Relaxed structures from a DFT study of the gas-phase ligand exchange MoO2Br2 + AlCl3 → MoO2BrCl + AlBrCl2

They can include metastable forms and fragments. Learned potentials proposed many of the starting structures.

A free molecule (2 Br, 1 Mo and 2 O atoms, singlet), relaxed in ωB97X-D3(BJ):
5
pbc="F F F"
Mo 0.129 0.006 0.059
Br -1.674 1.46 0.625
Br -0.509 -1.566 -1.617
O 1.415 0.901 -0.479
O 0.638 -0.801 1.412

A free molecule (1 Br, 1 Cl, 1 Mo and 2 O atoms, singlet), relaxed in ωB97X-D3(BJ):
5
pbc="F F F"
Mo 0.112 -0.059 -0.018
Br -0.772 1.534 1.522
Cl -1.415 -0.668 -1.543
O 1.436 0.584 -0.776
O 0.638 -1.391 0.815

The reactants' complex (1 Al, 2 Br, 3 Cl, 1 Mo and 2 O atoms, singlet), relaxed in ωB97X-D3(BJ):
9
pbc="F F F"
Mo -0.365 -1.116 0.77
Br -2.69 -0.742 0.98
Br 0.361 -2.845 -0.668
O 0.627 0.309 0.781
O -0.044 -1.791 2.229
Al 0.612 1.426 -0.708
Cl -0.183 3.255 -0.094
Cl 2.516 1.332 -1.558
Cl -0.833 0.172 -1.732

An intermediate (1 Al, 2 Br, 3 Cl, 1 Mo and 2 O atoms, singlet), relaxed in ωB97X-D3(BJ):
9
pbc="F F F"
Mo 0.123 0.261 1.54
Br 0.04 2.547 2.312
Br -0.721 -1.721 0.055
O 1.715 -0.158 1.622
O -0.628 -0.498 2.809
Al -0.207 -0.45 -1.899
Cl -1.769 -0.572 -3.263
Cl -0.311 1.416 -0.711
Cl 1.758 -0.826 -2.465
